Relaxed structures from a DFT study of the reaction Si-H* + SiH(NMe2)3 → Si-SiH(NMe2)2* + HNMe2 (ligand exchange on a hydrogen-ended surface) on Si0.5Ge0.5(100)-(2×1), with one H on each dimer atom

They can include metastable forms and reference structures, such as a clean host or a free molecule. Learned potentials proposed many of the starting structures, and made any amorphous part.

A slab (C6Ge28H43N3Si29), relaxed in r2SCAN+rVV10 with the first 32 atoms held:
109
Lattice="11.0667 0 0 0 11.0667 0 0 0 30" pbc="T T F"
H 3.598 0.842 6.015
H 9.121 0.841 6.005
H 4.704 1.916 6.021
H 10.257 1.954 6.036
H 0.807 3.582 6.037
H 6.372 3.599 6.016
H 1.93 4.685 6.029
H 7.483 4.721 6.046
H 9.133 6.326 6.044
H 3.584 6.371 6
H 4.724 7.489 6.036
H 10.237 7.505 6.044
H 0.831 9.102 6.049
H 6.342 9.119 6.042
H 1.928 10.234 6.016
H 7.467 10.225 6.018
Ge 2.767 0 6.959
Ge 8.3 0 6.959
Si 0 2.767 6.959
Ge 5.533 2.767 6.959
Ge 2.767 5.533 6.959
Si 8.3 5.533 6.959
Si 0 8.3 6.959
Si 5.533 8.3 6.959
Si 1.383 1.383 8.343
Ge 6.917 1.383 8.343
Si 4.15 4.15 8.343
Ge 9.683 4.15 8.343
Si 1.383 6.917 8.343
Si 6.917 6.917 8.343
Ge 4.15 9.683 8.343
Ge 9.683 9.683 8.343
Si 2.723 2.807 9.675
Si 0.05 5.513 9.703
Ge 5.534 5.532 9.721
Ge 2.752 8.28 9.742
Si 8.259 8.303 9.688
Si 5.55 11.047 9.713
Ge 11.064 0.047 9.76
Ge 8.335 2.739 9.786
Ge 4.118 1.383 10.982
Ge 9.665 6.9 10.987
Si 1.364 4.126 11.136
Si 6.937 4.161 11.058
Si 1.392 9.703 11.057
Si 9.718 1.4 11.233
Ge 4.161 6.918 11.217
Ge 6.909 9.669 11.168
Ge 5.54 2.77 12.358
Si 8.283 5.539 12.358
Ge 11.048 8.328 12.365
Si 2.767 11.06 12.353
Si 0.037 2.765 12.59
Ge 2.725 5.491 12.61
Si 5.537 8.305 12.631
Ge 8.344 11.06 12.638
Si 1.464 1.289 13.83
Si 6.987 6.839 13.832
Si 4.081 9.771 13.824
Ge 6.833 1.437 13.932
Ge 4.227 4.076 13.932
Ge 9.628 4.236 13.866
Ge 1.283 6.986 13.924
Si 9.78 9.612 13.92
Si 5 0.445 15.097
Ge 3.28 2.177 15.139
Si 6.057 5.083 15.1
Si 10.518 6.06 15.136
Ge 8.786 7.784 15.115
Ge 2.271 8.872 15.117
Si 0.519 10.586 15.071
Ge 7.759 3.329 15.161
H 5.331 0.007 16.484
H 5.709 5.495 16.493
H 10.862 5.689 16.541
H 8.332 8.137 16.54
H 0.188 10.992 16.465
H 2.894 2.531 16.582
H 8.134 2.991 16.611
H 2.672 8.534 16.564
H 0.409 2.638 16.657
H 8.862 0.379 17.196
H 10.083 3.394 17.449
C 11.032 2.89 17.635
H 9.861 9.316 17.966
H 1.637 0.798 18.07
H 0.639 3.607 18.122
H 6.609 0.939 18.163
H 6.285 2.679 18.216
Si 9.312 0.918 18.517
N 10.833 1.723 18.467
C 6.744 1.841 18.762
C 1.005 1.12 18.911
N 8.15 2.079 19.002
C 9.854 9.329 19.058
H 8.059 4.175 19.191
H 9.2 8.516 19.398
H 10.874 9.1 19.403
H 0.799 0.248 19.532
H 1.591 1.834 19.504
N 9.384 10.61 19.537
H 6.184 1.711 19.699
C 8.414 3.291 19.741
H 9.484 3.4 19.916
H 7.905 3.288 20.716
C 9.351 10.718 20.979
H 8.938 0.618 21.273
H 8.718 9.932 21.411
H 10.35 10.621 21.432

A slab (C6Ge28H43N3Si29), relaxed in r2SCAN+rVV10 with the first 32 atoms held:
109
Lattice="11.0667 0 0 0 11.0667 0 0 0 30" pbc="T T F"
H 3.598 0.842 6.015
H 9.121 0.841 6.005
H 4.704 1.916 6.021
H 10.257 1.954 6.036
H 0.807 3.582 6.037
H 6.372 3.599 6.016
H 1.93 4.685 6.029
H 7.483 4.721 6.046
H 9.133 6.326 6.044
H 3.584 6.371 6
H 4.724 7.489 6.036
H 10.237 7.505 6.044
H 0.831 9.102 6.049
H 6.342 9.119 6.042
H 1.928 10.234 6.016
H 7.467 10.225 6.018
Ge 2.767 0 6.959
Ge 8.3 0 6.959
Si 0 2.767 6.959
Ge 5.533 2.767 6.959
Ge 2.767 5.533 6.959
Si 8.3 5.533 6.959
Si 0 8.3 6.959
Si 5.533 8.3 6.959
Si 1.383 1.383 8.343
Ge 6.917 1.383 8.343
Si 4.15 4.15 8.343
Ge 9.683 4.15 8.343
Si 1.383 6.917 8.343
Si 6.917 6.917 8.343
Ge 4.15 9.683 8.343
Ge 9.683 9.683 8.343
Si 2.723 2.807 9.675
Si 0.049 5.513 9.704
Ge 5.534 5.532 9.72
Ge 2.751 8.28 9.742
Si 8.26 8.303 9.688
Si 5.55 11.047 9.714
Ge 11.064 0.047 9.76
Ge 8.336 2.738 9.787
Ge 4.117 1.383 10.982
Ge 9.665 6.9 10.989
Si 1.361 4.123 11.137
Si 6.937 4.161 11.057
Si 1.391 9.703 11.057
Si 9.72 1.4 11.234
Ge 4.16 6.916 11.216
Ge 6.912 9.671 11.168
Ge 5.541 2.77 12.357
Si 8.282 5.539 12.358
Ge 11.048 8.329 12.368
Si 2.764 11.06 12.354
Si 0.036 2.763 12.596
Ge 2.723 5.489 12.608
Si 5.539 8.305 12.624
Ge 8.349 11.061 12.642
Si 1.463 1.284 13.839
Si 6.986 6.844 13.829
Si 4.082 9.768 13.815
Ge 6.836 1.439 13.932
Ge 4.225 4.075 13.928
Ge 9.624 4.238 13.869
Ge 1.283 6.982 13.923
Si 9.786 9.615 13.929
Si 5.006 0.437 15.087
Ge 3.288 2.169 15.135
Si 6.048 5.092 15.095
Si 10.516 6.062 15.139
Ge 8.784 7.788 15.117
Ge 2.279 8.864 15.112
Si 0.529 10.579 15.087
Ge 7.746 3.34 15.163
H 5.698 5.504 16.488
H 10.86 5.684 16.541
H 8.326 8.146 16.538
H 0.225 10.968 16.494
H 5.341 11.059 16.469
H 10.38 2.345 16.578
H 2.919 2.518 16.586
H 8.101 3.01 16.618
H 2.688 8.522 16.555
H 8.723 0.426 17.022
H 0.913 2.397 17.327
C 10.907 2.513 17.521
H 10.736 3.56 17.817
H 10.023 9.419 17.971
H 5.774 2.139 18.148
Si 8.928 0.815 18.451
N 10.469 1.566 18.519
H 6.192 0.473 18.588
H 7.425 3.957 18.79
C 6.297 1.516 18.891
N 7.693 1.871 19.003
C 9.678 9.309 19.001
H 9.096 8.38 19.061
N 8.88 10.451 19.391
H 1.252 1.373 19.496
C 7.909 3.226 19.455
H 8.975 3.451 19.486
H 10.565 9.189 19.641
C 0.2 1.584 19.726
H 5.774 1.641 19.849
H 0.164 2.557 20.24
H 10.91 0.822 20.42
H 7.499 3.378 20.463
C 8.344 10.352 20.729
H 7.681 9.481 20.821
H 7.771 0.18 20.971
H 9.137 10.239 21.483

A slab (C6Ge28H43N3Si29), relaxed in r2SCAN+rVV10 with the first 32 atoms held:
109
Lattice="11.0667 0 0 0 11.0667 0 0 0 30" pbc="T T F"
H 3.598 0.842 6.015
H 9.121 0.841 6.005
H 4.704 1.916 6.021
H 10.257 1.954 6.036
H 0.807 3.582 6.037
H 6.372 3.599 6.016
H 1.93 4.685 6.029
H 7.483 4.721 6.046
H 9.133 6.326 6.044
H 3.584 6.371 6
H 4.724 7.489 6.036
H 10.237 7.505 6.044
H 0.831 9.102 6.049
H 6.342 9.119 6.042
H 1.928 10.234 6.016
H 7.467 10.225 6.018
Ge 2.767 0 6.959
Ge 8.3 0 6.959
Si 0 2.767 6.959
Ge 5.533 2.767 6.959
Ge 2.767 5.533 6.959
Si 8.3 5.533 6.959
Si 0 8.3 6.959
Si 5.533 8.3 6.959
Si 1.383 1.383 8.343
Ge 6.917 1.383 8.343
Si 4.15 4.15 8.343
Ge 9.683 4.15 8.343
Si 1.383 6.917 8.343
Si 6.917 6.917 8.343
Ge 4.15 9.683 8.343
Ge 9.683 9.683 8.343
Si 2.726 2.807 9.675
Si 0.05 5.515 9.702
Ge 5.533 5.533 9.721
Ge 2.751 8.278 9.743
Si 8.258 8.304 9.689
Si 5.553 11.046 9.712
Ge 11.065 0.044 9.761
Ge 8.333 2.737 9.786
Ge 4.124 1.383 10.982
Ge 9.665 6.902 10.986
Si 1.367 4.13 11.132
Si 6.932 4.16 11.057
Si 1.393 9.7 11.06
Si 9.714 1.394 11.231
Ge 4.162 6.921 11.221
Ge 6.907 9.668 11.172
Si 8.28 5.539 12.349
Si 2.778 11.054 12.35
Ge 5.536 2.774 12.367
Ge 11.044 8.329 12.371
Si 0.037 2.765 12.572
Ge 2.726 5.495 12.615
Si 5.536 8.308 12.64
Ge 8.34 11.057 12.645
Si 1.464 1.287 13.801
Ge 9.633 4.236 13.844
Si 6.99 6.835 13.83
Si 4.081 9.774 13.844
Ge 6.829 1.44 13.941
Ge 4.221 4.075 13.946
Ge 1.286 6.992 13.928
Si 9.775 9.608 13.934
Si 4.994 0.458 15.117
Ge 3.252 2.175 15.143
Si 6.061 5.083 15.104
Si 10.527 6.044 15.129
Ge 8.791 7.764 15.126
Ge 2.258 8.883 15.131
Si 0.514 10.609 15.061
Ge 7.774 3.335 15.157
H 0.19 0.017 16.434
H 5.349 0.046 16.508
H 5.723 5.5 16.498
H 10.874 5.625 16.519
H 2.816 2.519 16.578
H 8.18 3.02 16.607
H 8.326 8.083 16.554
H 2.651 8.528 16.574
H 8.998 0.889 17.285
H 8.77 10.201 17.308
H 10.747 8.763 17.455
C 8.928 0.009 17.941
H 3.018 10.56 17.959
H 1.611 0.539 18.205
H 10.191 6.703 18.482
H 8.036 0.136 18.571
C 2.266 10.886 18.694
N 10.131 10.92 18.73
Si 10.947 9.414 18.785
H 10.578 1.899 18.987
H 3.111 8.387 19.163
N 1.506 9.768 19.216
H 2.804 0.337 19.5
C 10.398 0.991 19.582
C 10.094 6.864 19.556
H 9.091 6.534 19.859
N 10.298 8.258 19.871
C 2.353 8.781 19.855
H 10.821 6.211 20.063
H 0.211 0.808 20.199
H 9.549 1.201 20.248
H 1.754 7.945 20.218
H 2.885 9.218 20.711
C 10.142 8.569 21.275
H 10.261 9.642 21.442
H 9.146 8.281 21.634
H 10.883 8.049 21.901

A slab (C6Ge28H43N3Si29), relaxed in r2SCAN+rVV10 with the first 32 atoms held:
109
Lattice="11.0667 0 0 0 11.0667 0 0 0 30" pbc="T T F"
H 3.598 0.842 6.015
H 9.121 0.841 6.006
H 4.704 1.916 6.021
H 10.257 1.954 6.036
H 0.807 3.582 6.037
H 6.372 3.599 6.017
H 1.93 4.685 6.029
H 7.483 4.721 6.046
H 9.133 6.326 6.044
H 3.584 6.371 6
H 4.724 7.488 6.036
H 10.237 7.505 6.044
H 0.831 9.102 6.049
H 6.342 9.119 6.042
H 1.928 10.234 6.017
H 7.467 10.225 6.018
Ge 2.767 0 6.959
Ge 8.3 0 6.959
Si 0 2.767 6.959
Ge 5.533 2.767 6.959
Ge 2.767 5.533 6.959
Si 8.3 5.533 6.959
Si 0 8.3 6.959
Si 5.533 8.3 6.959
Si 1.383 1.383 8.343
Ge 6.917 1.383 8.343
Si 4.15 4.15 8.343
Ge 9.683 4.15 8.343
Si 1.383 6.917 8.343
Si 6.917 6.917 8.343
Ge 4.15 9.683 8.343
Ge 9.683 9.683 8.343
Si 2.725 2.808 9.675
Si 0.053 5.513 9.702
Ge 5.532 5.534 9.721
Ge 2.753 8.275 9.741
Si 8.259 8.303 9.689
Si 5.549 11.048 9.715
Ge 11.064 0.044 9.76
Ge 8.33 2.74 9.786
Ge 4.119 1.386 10.987
Ge 9.67 6.901 10.985
Si 1.371 4.131 11.137
Si 6.931 4.162 11.06
Si 1.395 9.698 11.054
Si 9.714 1.399 11.228
Ge 4.16 6.917 11.224
Ge 6.905 9.667 11.169
Si 8.283 5.543 12.348
Si 2.769 11.053 12.349
Ge 5.531 2.78 12.372
Ge 11.055 8.323 12.368
Si 0.037 2.765 12.574
Ge 2.731 5.491 12.628
Si 5.536 8.305 12.638
Ge 8.339 11.06 12.635
Si 1.459 1.287 13.807
Ge 9.633 4.237 13.844
Si 6.991 6.836 13.831
Si 4.081 9.775 13.836
Ge 6.827 1.437 13.933
Ge 1.287 6.988 13.942
Si 9.779 9.609 13.912
Ge 4.225 4.074 13.97
Si 4.994 0.454 15.111
Ge 3.25 2.165 15.147
Si 6.079 5.081 15.113
Si 10.514 6.05 15.133
Ge 8.791 7.783 15.115
Ge 2.262 8.891 15.128
Si 0.506 10.603 15.065
Ge 7.782 3.322 15.155
H 5.351 0.026 16.496
H 5.77 5.525 16.499
H 10.827 5.645 16.535
H 2.976 5.872 16.459
H 8.359 8.147 16.546
H 0.165 11.022 16.458
H 2.795 2.476 16.579
H 8.21 2.971 16.59
H 2.66 8.576 16.579
H 2.166 4.535 17.301
C 2.66 5.496 17.448
H 5.23 3.202 17.581
H 4.744 7.153 17.75
H 1.917 6.206 17.835
N 3.775 5.367 18.358
H 7.304 4.049 18.532
H 2.627 0.866 18.562
H 4.377 1.125 18.59
Si 4.511 3.855 18.718
C 4.391 6.643 18.658
C 3.444 1.36 19.106
H 3.673 7.314 19.149
H 1.137 2.787 19.215
N 3.243 2.793 19.156
H 5.244 6.507 19.324
C 7.112 4.316 19.573
H 7.386 5.374 19.706
C 1.996 3.176 19.78
H 1.914 4.262 19.826
N 5.729 4.059 19.907
H 3.492 0.919 20.111
H 7.784 3.721 20.205
H 1.92 2.782 20.803
C 5.394 4.363 21.28
H 4.351 4.108 21.478
H 5.536 5.428 21.522
H 6.02 3.783 21.971

A slab (C4Ge28H36N2Si29), relaxed in r2SCAN+rVV10 with the first 32 atoms held:
99
Lattice="11.0667 0 0 0 11.0667 0 0 0 30" pbc="T T F"
H 3.598 0.842 6.015
H 9.121 0.841 6.005
H 4.704 1.916 6.021
H 10.257 1.954 6.036
H 0.807 3.582 6.037
H 6.372 3.599 6.017
H 1.93 4.685 6.029
H 7.483 4.721 6.046
H 9.133 6.326 6.044
H 3.584 6.371 6
H 4.724 7.489 6.036
H 10.237 7.505 6.044
H 0.831 9.102 6.049
H 6.342 9.119 6.042
H 1.928 10.234 6.017
H 7.467 10.225 6.018
Ge 2.767 0 6.959
Ge 8.3 0 6.959
Si 0 2.767 6.959
Ge 5.533 2.767 6.959
Ge 2.767 5.533 6.959
Si 8.3 5.533 6.959
Si 0 8.3 6.959
Si 5.533 8.3 6.959
Si 1.383 1.383 8.343
Ge 6.917 1.383 8.343
Si 4.15 4.15 8.343
Ge 9.683 4.15 8.343
Si 1.383 6.917 8.343
Si 6.917 6.917 8.343
Ge 4.15 9.683 8.343
Ge 9.683 9.683 8.343
Si 2.727 2.806 9.675
Si 0.049 5.514 9.703
Ge 5.533 5.535 9.723
Ge 2.756 8.277 9.74
Si 8.257 8.303 9.69
Si 5.55 11.043 9.714
Ge 11.064 0.046 9.76
Ge 8.331 2.743 9.785
Ge 4.12 1.378 10.983
Ge 9.661 6.899 10.988
Si 1.372 4.133 11.132
Si 6.934 4.165 11.061
Si 1.398 9.7 11.052
Si 9.71 1.399 11.225
Ge 4.165 6.924 11.224
Ge 6.901 9.661 11.175
Ge 5.538 2.769 12.359
Si 8.271 5.55 12.365
Ge 11.057 8.322 12.356
Si 2.769 11.053 12.354
Si 0.035 2.769 12.564
Ge 2.737 5.495 12.616
Ge 8.334 11.059 12.633
Si 5.536 8.302 12.66
Si 1.451 1.293 13.801
Ge 9.642 4.245 13.839
Ge 6.827 1.44 13.938
Ge 4.248 4.083 13.934
Si 6.975 6.821 13.872
Ge 1.293 6.991 13.928
Si 9.777 9.606 13.896
Si 4.078 9.779 13.853
Si 4.976 0.478 15.114
Ge 3.238 2.2 15.121
Si 10.534 6.05 15.13
Ge 8.807 7.779 15.109
Ge 2.242 8.897 15.125
Si 0.493 10.609 15.053
Ge 7.8 3.329 15.153
Si 6.063 5.065 15.176
H 0.147 11.024 16.446
H 5.317 0.089 16.515
H 2.781 2.543 16.548
H 10.872 5.649 16.529
H 8.436 8.176 16.544
H 8.243 2.968 16.583
H 2.598 8.582 16.586
H 3.923 6.5 16.833
H 5.719 2.944 17.105
Si 5.193 5.819 17.236
H 4.881 8.61 17.294
H 6.597 9.004 17.475
C 5.756 8.463 17.929
C 5.36 3.118 18.12
N 6.034 7.053 18.082
H 4.522 2.432 18.294
N 4.956 4.492 18.294
H 8.093 7.221 18.549
H 6.168 2.842 18.813
C 7.17 6.764 18.93
H 5.551 8.928 18.903
H 7.327 5.686 18.996
C 4.357 4.742 19.593
H 3.437 4.157 19.724
H 4.107 5.799 19.701
H 7.005 7.147 19.946
H 5.047 4.476 20.406

A slab (C4Ge28H36N2Si29), relaxed in r2SCAN+rVV10 with the first 32 atoms held:
99
Lattice="11.0667 0 0 0 11.0667 0 0 0 30" pbc="T T F"
H 3.598 0.842 6.015
H 9.121 0.841 6.005
H 4.704 1.916 6.021
H 10.257 1.954 6.036
H 0.807 3.582 6.037
H 6.372 3.599 6.017
H 1.93 4.685 6.029
H 7.483 4.721 6.046
H 9.133 6.326 6.044
H 3.584 6.371 6
H 4.724 7.489 6.036
H 10.237 7.505 6.044
H 0.831 9.102 6.049
H 6.342 9.119 6.042
H 1.928 10.234 6.017
H 7.467 10.225 6.018
Ge 2.767 0 6.959
Ge 8.3 0 6.959
Si 0 2.767 6.959
Ge 5.533 2.767 6.959
Ge 2.767 5.533 6.959
Si 8.3 5.533 6.959
Si 0 8.3 6.959
Si 5.533 8.3 6.959
Si 1.383 1.383 8.343
Ge 6.917 1.383 8.343
Si 4.15 4.15 8.343
Ge 9.683 4.15 8.343
Si 1.383 6.917 8.343
Si 6.917 6.917 8.343
Ge 4.15 9.683 8.343
Ge 9.683 9.683 8.343
Si 2.722 2.807 9.674
Si 0.049 5.512 9.704
Ge 5.535 5.533 9.72
Ge 2.753 8.279 9.742
Si 8.258 8.302 9.688
Si 5.551 11.047 9.714
Ge 11.065 0.047 9.76
Ge 8.336 2.739 9.787
Ge 4.115 1.383 10.98
Ge 9.663 6.899 10.987
Si 1.363 4.125 11.137
Si 6.936 4.163 11.058
Si 1.393 9.702 11.057
Si 9.72 1.4 11.233
Ge 4.162 6.918 11.218
Ge 6.911 9.668 11.17
Ge 5.532 2.775 12.354
Si 8.281 5.541 12.361
Ge 11.044 8.331 12.362
Si 2.768 11.057 12.355
Si 0.039 2.762 12.594
Ge 2.724 5.492 12.609
Si 5.538 8.306 12.634
Ge 8.351 11.056 12.638
Si 1.466 1.278 13.833
Si 6.992 6.846 13.839
Si 4.08 9.771 13.829
Ge 6.828 1.435 13.915
Ge 4.224 4.076 13.936
Ge 9.628 4.238 13.868
Ge 1.28 6.99 13.914
Si 9.804 9.626 13.927
Si 5.006 0.446 15.097
Ge 3.281 2.169 15.139
Ge 7.748 3.326 15.15
Si 6.054 5.088 15.099
Si 10.521 6.066 15.134
Ge 8.797 7.798 15.117
Ge 2.253 8.883 15.105
Si 0.504 10.626 15.142
H 0.001 2.398 16.045
H 5.358 0.036 16.49
H 5.708 5.493 16.495
H 10.866 5.691 16.537
H 2.689 8.485 16.525
H 2.904 2.495 16.592
H 8.098 2.97 16.604
H 8.36 8.139 16.551
C 0.04 2.672 17.101
H 0.877 3.368 17.239
H 10.184 3.216 17.337
Si 11.037 10.941 17.442
H 9.655 10.387 17.602
N 0.197 1.502 17.934
H 1.151 7.862 18.385
H 2.991 9.581 18.434
H 2.527 0.225 18.484
N 0.908 9.963 18.493
H 10.551 8.43 18.582
C 0.52 8.62 18.868
C 2.271 10.296 18.852
C 0.185 1.84 19.348
H 10.324 2.357 19.627
H 1.024 2.504 19.59
H 2.397 10.294 19.943
H 0.275 0.94 19.956
H 0.605 8.48 19.953

A slab (C4Ge28H36N2Si29), relaxed in r2SCAN+rVV10 with the first 32 atoms held:
99
Lattice="11.0667 0 0 0 11.0667 0 0 0 30" pbc="T T F"
H 3.598 0.842 6.015
H 9.121 0.841 6.005
H 4.704 1.916 6.021
H 10.257 1.954 6.036
H 0.807 3.582 6.037
H 6.372 3.599 6.017
H 1.93 4.685 6.029
H 7.483 4.721 6.046
H 9.133 6.326 6.044
H 3.584 6.371 6
H 4.724 7.489 6.036
H 10.237 7.505 6.044
H 0.831 9.102 6.049
H 6.342 9.119 6.042
H 1.928 10.234 6.017
H 7.467 10.225 6.018
Ge 2.767 0 6.959
Ge 8.3 0 6.959
Si 0 2.767 6.959
Ge 5.533 2.767 6.959
Ge 2.767 5.533 6.959
Si 8.3 5.533 6.959
Si 0 8.3 6.959
Si 5.533 8.3 6.959
Si 1.383 1.383 8.343
Ge 6.917 1.383 8.343
Si 4.15 4.15 8.343
Ge 9.683 4.15 8.343
Si 1.383 6.917 8.343
Si 6.917 6.917 8.343
Ge 4.15 9.683 8.343
Ge 9.683 9.683 8.343
Si 2.724 2.809 9.674
Si 0.051 5.512 9.704
Ge 5.53 5.533 9.72
Ge 2.755 8.276 9.742
Si 8.26 8.301 9.686
Si 5.549 11.046 9.714
Ge -0.001 0.046 9.759
Ge 8.332 2.742 9.787
Ge 4.117 1.386 10.982
Ge 9.665 6.9 10.987
Si 1.37 4.129 11.138
Si 6.93 4.165 11.058
Si 1.396 9.7 11.055
Si 9.721 1.403 11.227
Ge 4.159 6.913 11.226
Ge 6.906 9.661 11.166
Ge 5.533 2.775 12.363
Si 8.276 5.545 12.355
Ge 11.059 8.319 12.363
Si 2.767 11.059 12.351
Si 0.039 2.773 12.584
Ge 2.726 5.49 12.632
Si 5.538 8.297 12.639
Ge 8.345 11.058 12.62
Si 1.463 1.293 13.823
Ge 9.639 4.26 13.846
Si 6.992 6.834 13.85
Si 4.081 9.769 13.823
Ge 6.838 1.434 13.913
Ge 1.265 6.974 13.947
Si 9.787 9.615 13.897
Ge 4.23 4.07 13.961
Si 5.016 0.437 15.09
Ge 3.281 2.149 15.144
Ge 7.797 3.306 15.146
Si 6.082 5.06 15.118
Ge 8.802 7.801 15.115
Ge 2.258 8.884 15.109
Si 0.507 10.6 15.063
Si 10.514 6.046 15.201
H 5.368 0.023 16.481
H 5.747 5.468 16.516
H 8.353 8.22 16.526
H 0.161 11.005 16.46
H 2.882 2.439 16.599
H 8.201 2.931 16.581
H 2.672 8.598 16.562
H 0.827 3.769 16.669
H 2.991 4.773 16.997
Si 0.204 5.024 17.186
H 3.276 6.512 17.176
H 8.551 6.02 17.448
C 2.875 5.62 17.675
N 1.485 5.778 18.048
N 9.955 4.67 18.22
H 7.854 4.639 18.301
C 8.686 5.355 18.301
H 1.527 7.851 18.506
H 3.494 5.431 18.561
C 1.24 6.887 18.947
H 0.048 3.214 19.194
H 8.606 5.959 19.216
H 0.181 6.931 19.209
H 9.363 2.979 19.324
C 10.161 3.732 19.309
H 1.813 6.762 19.874
H 10.167 4.237 20.285

A slab (C4Ge28H36N2Si29), relaxed in r2SCAN+rVV10 with the first 32 atoms held:
99
Lattice="11.0667 0 0 0 11.0667 0 0 0 30" pbc="T T F"
H 3.598 0.842 6.015
H 9.121 0.841 6.006
H 4.704 1.916 6.021
H 10.257 1.954 6.036
H 0.807 3.582 6.037
H 6.372 3.599 6.017
H 1.93 4.685 6.029
H 7.483 4.721 6.046
H 9.133 6.326 6.044
H 3.584 6.371 6
H 4.724 7.488 6.036
H 10.237 7.505 6.044
H 0.831 9.102 6.049
H 6.342 9.119 6.042
H 1.928 10.234 6.017
H 7.467 10.225 6.018
Ge 2.767 0 6.959
Ge 8.3 0 6.959
Si 0 2.767 6.959
Ge 5.533 2.767 6.959
Ge 2.767 5.533 6.959
Si 8.3 5.533 6.959
Si 0 8.3 6.959
Si 5.533 8.3 6.959
Si 1.383 1.383 8.343
Ge 6.917 1.383 8.343
Si 4.15 4.15 8.343
Ge 9.683 4.15 8.343
Si 1.383 6.917 8.343
Si 6.917 6.917 8.343
Ge 4.15 9.683 8.343
Ge 9.683 9.683 8.343
Si 2.721 2.809 9.675
Si 0.05 5.512 9.704
Ge 5.533 5.533 9.721
Ge 2.754 8.277 9.741
Si 8.26 8.301 9.689
Si 5.549 11.046 9.714
Ge 11.064 0.047 9.76
Ge 8.334 2.74 9.787
Ge 4.115 1.385 10.98
Ge 9.666 6.898 10.99
Si 1.364 4.128 11.139
Si 6.937 4.165 11.058
Si 1.395 9.702 11.053
Si 9.719 1.402 11.231
Ge 4.16 6.915 11.221
Ge 6.907 9.665 11.167
Ge 5.535 2.775 12.355
Si 8.283 5.539 12.363
Ge 11.056 8.325 12.361
Si 2.768 11.057 12.352
Si 0.034 2.77 12.592
Ge 2.721 5.494 12.62
Si 5.538 8.301 12.634
Ge 8.345 11.058 12.628
Si 1.461 1.286 13.825
Si 6.99 6.839 13.84
Si 4.08 9.767 13.826
Ge 6.833 1.438 13.917
Ge 4.226 4.074 13.94
Ge 9.634 4.248 13.875
Ge 1.27 6.984 13.936
Si 9.782 9.607 13.906
Si 5.011 0.44 15.09
Ge 3.283 2.158 15.132
Si 6.063 5.077 15.104
Ge 8.805 7.777 15.11
Ge 2.265 8.876 15.118
Si 0.512 10.586 15.066
Ge 7.762 3.323 15.157
Si 10.538 6.04 15.197
H 2.292 5.156 16.235
H 0.33 3.202 16.254
H 5.359 0.032 16.484
H 5.728 5.482 16.502
H 8.362 8.169 16.531
H 0.175 10.981 16.467
H 2.889 2.48 16.582
H 8.099 2.969 16.613
H 2.675 8.585 16.57
H 10.197 2.164 17.038
H 3.347 6.372 16.971
C 10.969 2.922 17.221
C 2.588 5.609 17.186
Si 10.905 5.679 17.492
H 0.7 2.447 17.81
H 3.067 4.825 17.79
N 10.409 4.078 17.886
N 1.443 6.193 17.851
H 10.034 6.56 18.31
H 2.523 7.659 18.897
H 8.95 3.026 18.97
C 9.763 3.742 19.14
C 1.796 6.861 19.089
H 0.912 7.308 19.545
H 9.339 4.634 19.601
H 2.248 6.17 19.816
H 10.463 3.284 19.854

A slab (C4Ge28H36N2Si29), relaxed in r2SCAN+rVV10 with the first 32 atoms held:
99
Lattice="11.0667 0 0 0 11.0667 0 0 0 30" pbc="T T F"
H 3.598 0.842 6.015
H 9.121 0.841 6.005
H 4.704 1.916 6.021
H 10.257 1.954 6.036
H 0.807 3.582 6.037
H 6.372 3.599 6.017
H 1.93 4.685 6.029
H 7.483 4.721 6.046
H 9.133 6.326 6.044
H 3.584 6.371 6
H 4.724 7.489 6.036
H 10.237 7.505 6.044
H 0.831 9.102 6.049
H 6.342 9.119 6.042
H 1.928 10.234 6.017
H 7.467 10.225 6.018
Ge 2.767 0 6.959
Ge 8.3 0 6.959
Si 0 2.767 6.959
Ge 5.533 2.767 6.959
Ge 2.767 5.533 6.959
Si 8.3 5.533 6.959
Si 0 8.3 6.959
Si 5.533 8.3 6.959
Si 1.383 1.383 8.343
Ge 6.917 1.383 8.343
Si 4.15 4.15 8.343
Ge 9.683 4.15 8.343
Si 1.383 6.917 8.343
Si 6.917 6.917 8.343
Ge 4.15 9.683 8.343
Ge 9.683 9.683 8.343
Si 2.724 2.807 9.674
Si 0.049 5.513 9.703
Ge 5.534 5.534 9.722
Ge 2.757 8.276 9.741
Si 8.257 8.303 9.688
Si 5.549 11.044 9.714
Ge 11.065 0.046 9.759
Ge 8.331 2.744 9.787
Ge 4.117 1.382 10.981
Ge 9.66 6.897 10.986
Si 1.37 4.132 11.134
Si 6.933 4.166 11.064
Si 1.398 9.7 11.051
Si 9.714 1.399 11.226
Ge 4.166 6.919 11.225
Ge 6.901 9.66 11.172
Ge 5.532 2.774 12.361
Si 8.274 5.549 12.367
Ge 11.052 8.324 12.353
Si 2.768 11.056 12.351
Si 0.036 2.768 12.572
Ge 2.737 5.49 12.619
Ge 8.336 11.057 12.627
Si 5.539 8.298 12.656
Si 1.459 1.295 13.809
Ge 9.633 4.237 13.846
Si 4.078 9.777 13.84
Ge 6.828 1.437 13.924
Si 6.986 6.828 13.875
Ge 1.286 6.989 13.919
Si 9.776 9.607 13.897
Ge 4.241 4.077 13.952
Si 4.99 0.465 15.104
Ge 3.256 2.18 15.138
Ge 7.773 3.325 15.146
Si 10.528 6.05 15.125
Ge 8.813 7.783 15.121
Ge 2.24 8.898 15.11
Si 0.492 10.609 15.051
Si 6.05 5.083 15.175
H 3.22 5.943 16.214
H 5.204 7.913 16.254
H 0.15 11.013 16.448
H 5.334 0.072 16.503
H 10.861 5.66 16.527
H 2.818 2.474 16.58
H 8.199 2.96 16.58
H 8.459 8.163 16.565
H 2.606 8.579 16.568
H 2.168 4.716 16.937
H 6.387 8.942 17.075
C 2.924 5.48 17.16
C 5.614 8.18 17.233
Si 5.673 5.419 17.474
N 4.069 4.893 17.82
H 2.44 6.257 17.77
H 4.804 8.645 17.813
N 6.166 7.016 17.89
H 6.541 4.531 18.288
H 2.981 3.428 18.855
H 7.626 8.053 18.987
C 3.717 4.216 19.053
C 6.81 7.337 19.149
H 4.598 3.753 19.497
H 7.23 6.439 19.601
H 3.277 4.902 19.791
H 6.11 7.79 19.866
